Relaxed structures: F-43m AlSb(110) on I-42m Cu2ZnGeS4(110)

3 cells of AlSb(110) on 2 of Cu2ZnGeS4(110), with [1-1-2] along [1-10]; the film is strained by −0.9% and −1.4% in the plane and +0.9% along its normal. The learned potential PET-MAD placed the film on the substrate, for up to three pairs of terminations. DFT then relaxed up to 6 Å on each side of the interface, with the rest of the substrate held and the rest of the film rigid, and the same atoms of each slab alone.

The interface (33 Al, 24 Cu, 12 Ge, 48 S, 33 Sb and 12 Zn atoms), relaxed in r2SCAN+rVV10:
162
Lattice="4.2816 6.0871 0 -8.6539 6.0871 0 0 0 60.48" pbc="T T F"
S -7.702 5.562 7.179
S -1.234 5.562 7.179
Cu -0.775 3.652 7.911
Cu -2.962 9.739 7.911
S -4.364 5.486 9.016
S 2.104 5.486 9.016
Ge -2.177 6.004 9.07
Ge -4.363 12.091 9.07
S -0.021 2.22 9.269
S -2.207 8.307 9.269
Zn -4.537 3.352 9.673
Zn 1.931 3.352 9.673
S -7.574 5.361 10.993
S -1.106 5.361 10.993
Cu -5.37 5.988 10.983
Cu 1.097 5.988 10.983
Cu -1.104 3.1 11.095
Cu -3.29 9.187 11.095
S -5.399 8.328 11.16
S 1.069 8.328 11.16
Zn 0 0 12.935
S 0.002 2.342 12.935
Ge -4.327 3.043 12.935
Ge 2.141 3.044 12.935
S -4.389 5.294 12.935
S 2.079 5.294 12.935
Zn -2.186 6.087 12.935
S -2.184 8.429 12.935
S -3.226 2.269 14.74
S -5.413 8.357 14.74
Cu -1.093 3.043 14.796
Cu -5.42 6.087 14.796
Cu 1.048 6.087 14.796
Cu -3.279 9.131 14.796
S -7.553 5.313 14.852
S -1.086 5.313 14.852
Ge 0 0 16.656
S -0.062 2.25 16.656
Zn -4.327 3.044 16.656
Zn 2.141 3.044 16.656
S -4.325 5.385 16.656
S 2.143 5.385 16.656
Ge -2.186 6.087 16.656
S -2.248 8.337 16.656
Cu -1.093 3.043 18.517
S -7.553 5.313 18.461
S -1.086 5.313 18.461
Cu -5.42 6.087 18.517
Cu 1.048 6.087 18.517
Cu -3.279 9.131 18.517
S -3.226 2.269 18.573
S -5.413 8.357 18.573
Zn 0 0 20.378
S 0.002 2.342 20.378
Ge -4.327 3.044 20.378
Ge 2.141 3.044 20.378
S -4.389 5.294 20.378
S 2.079 5.294 20.378
Zn -2.186 6.087 20.378
S -2.184 8.429 20.378
S -3.226 2.269 22.182
Cu -1.093 3.043 22.238
Cu -5.42 6.087 22.238
Cu 1.048 6.087 22.238
S -5.413 8.357 22.182
Cu -3.279 9.131 22.238
S -7.553 5.313 22.294
S -1.086 5.313 22.294
S -0.064 2.247 24.115
Zn 2.136 3.052 24.079
S -4.31 5.375 24.058
S 2.137 5.39 24.086
Ge -2.183 6.096 24.081
S -2.28 8.348 24.148
Zn -0.08 9.13 24.061
Ge -4.361 12.158 24.142
S -3.245 2.287 25.946
S -1.124 5.317 25.931
Cu -5.434 6.094 25.862
S -5.363 8.355 25.934
Cu -1.083 3.005 26.004
Cu 1.013 6.106 25.953
S -3.255 11.384 25.957
Cu -3.192 9.076 26.147
Zn -2.479 6.369 27.464
S 2.287 5.277 27.643
Ge 2.114 3.03 27.694
Ge -4.279 3.069 27.774
S -4.517 5.314 27.781
S 0.003 2.42 27.888
Zn -8.45 6.18 28.036
S -2.142 8.514 28.105
Cu 1.109 6.196 29.229
S -2.978 2.304 29.412
Cu -5.985 5.934 29.545
S -5.517 8.22 29.453
Sb -4.037 11.438 30.787
Sb 0.137 4.877 31.049
Al -2.189 3.598 31.148
Al 2.5 3.615 31.094
Sb -3.99 5.486 31.218
Al -1.858 10.13 31.539
Al 0.351 0.655 33.138
Sb -1.945 1.991 33.239
Al 0.227 6.462 33.194
Sb -1.848 8.168 33.302
Sb -6.161 8.298 33.342
Al -4.064 6.734 33.487
Al -1.88 3.539 35.439
Sb -4.04 11.308 35.395
Al 2.437 3.692 35.524
Sb 0.229 5.141 35.496
Al -1.901 9.716 35.487
Sb -4.005 5.121 35.553
Al 0.297 0.578 37.676
Sb -1.861 2.117 37.677
Al -4.045 6.665 37.676
Al 0.267 6.665 37.676
Sb -6.203 8.204 37.677
Sb -1.891 8.204 37.677
Al -1.873 3.621 39.875
Al 2.438 3.621 39.875
Sb -4.032 5.16 39.875
Sb 0.28 5.16 39.875
Al -1.904 9.708 39.875
Sb -4.062 11.248 39.875
Al 0.297 0.578 42.073
Sb -1.861 2.117 42.073
Al -4.045 6.665 42.073
Al 0.267 6.665 42.073
Sb -6.203 8.204 42.073
Sb -1.891 8.204 42.073
Al -1.873 3.621 44.272
Al 2.438 3.621 44.272
Sb -4.032 5.16 44.272
Sb 0.28 5.16 44.272
Al -1.904 9.708 44.272
Sb -4.062 11.248 44.272
Al 0.297 0.578 46.47
Sb -1.861 2.117 46.47
Al -4.045 6.665 46.47
Al 0.267 6.665 46.47
Sb -6.203 8.204 46.47
Sb -1.891 8.204 46.47
Al -1.877 3.643 48.641
Al 2.435 3.643 48.641
Al -1.908 9.73 48.641
Sb -4.036 5.192 48.693
Sb 0.276 5.192 48.693
Sb -4.066 11.279 48.693
Sb -1.867 2.105 50.816
Sb -6.21 8.192 50.816
Sb -1.898 8.192 50.816
Al 0.292 0.551 50.967
Al -4.05 6.638 50.967
Al 0.262 6.638 50.967
Al -1.878 4.114 52.507
Al 2.434 4.114 52.507
Al -1.908 10.201 52.507
Sb -4.036 5.373 53.323
Sb 0.276 5.373 53.323
Sb -4.066 11.46 53.323

The strained slab of F-43m AlSb(110) alone (33 Al and 33 Sb atoms), relaxed in r2SCAN+rVV10:
66
Lattice="4.2816 6.0871 0 -8.6539 6.0871 0 0 0 35.84" pbc="T T F"
Sb -4.033 5.379 6.67
Sb 0.279 5.377 6.671
Sb -4.063 11.465 6.671
Al -1.878 4.127 7.496
Al 2.434 4.125 7.498
Al -1.908 10.213 7.499
Al 0.301 0.555 9.029
Al -4.042 6.641 9.028
Al 0.271 6.641 9.028
Sb -1.857 2.109 9.181
Sb -6.199 8.197 9.183
Sb -1.888 8.195 9.182
Sb -4.031 5.195 11.303
Sb 0.281 5.194 11.302
Sb -4.061 11.282 11.303
Al -1.874 3.648 11.356
Al 2.439 3.648 11.357
Al -1.904 9.735 11.357
Al 0.299 0.581 13.524
Sb -1.859 2.121 13.524
Al -4.043 6.668 13.524
Al 0.269 6.668 13.524
Sb -6.201 8.208 13.524
Sb -1.889 8.208 13.524
Al -1.872 3.625 15.723
Al 2.44 3.625 15.723
Sb -4.03 5.164 15.723
Sb 0.282 5.164 15.723
Al -1.902 9.712 15.723
Sb -4.06 11.251 15.723
Al 0.299 0.581 17.921
Sb -1.859 2.121 17.921
Al -4.043 6.668 17.921
Al 0.269 6.668 17.921
Sb -6.201 8.208 17.921
Sb -1.889 8.208 17.921
Al -1.872 3.625 20.119
Al 2.44 3.625 20.119
Sb -4.03 5.164 20.12
Sb 0.282 5.164 20.12
Al -1.902 9.712 20.119
Sb -4.06 11.251 20.12
Al 0.299 0.581 22.318
Sb -1.859 2.121 22.318
Al -4.043 6.668 22.318
Al 0.269 6.668 22.318
Sb -6.201 8.208 22.318
Sb -1.889 8.208 22.318
Al -1.876 3.647 24.488
Al 2.436 3.647 24.488
Sb -4.035 5.196 24.541
Sb 0.277 5.196 24.541
Al -1.906 9.734 24.488
Sb -4.065 11.283 24.541
Sb -1.866 2.109 26.664
Sb -6.208 8.196 26.664
Sb -1.896 8.196 26.664
Al 0.294 0.555 26.814
Al -4.048 6.642 26.814
Al 0.263 6.642 26.814
Al -1.876 4.118 28.355
Al 2.436 4.118 28.355
Al -1.906 10.205 28.355
Sb -4.034 5.377 29.17
Sb 0.277 5.377 29.17
Sb -4.065 11.464 29.17
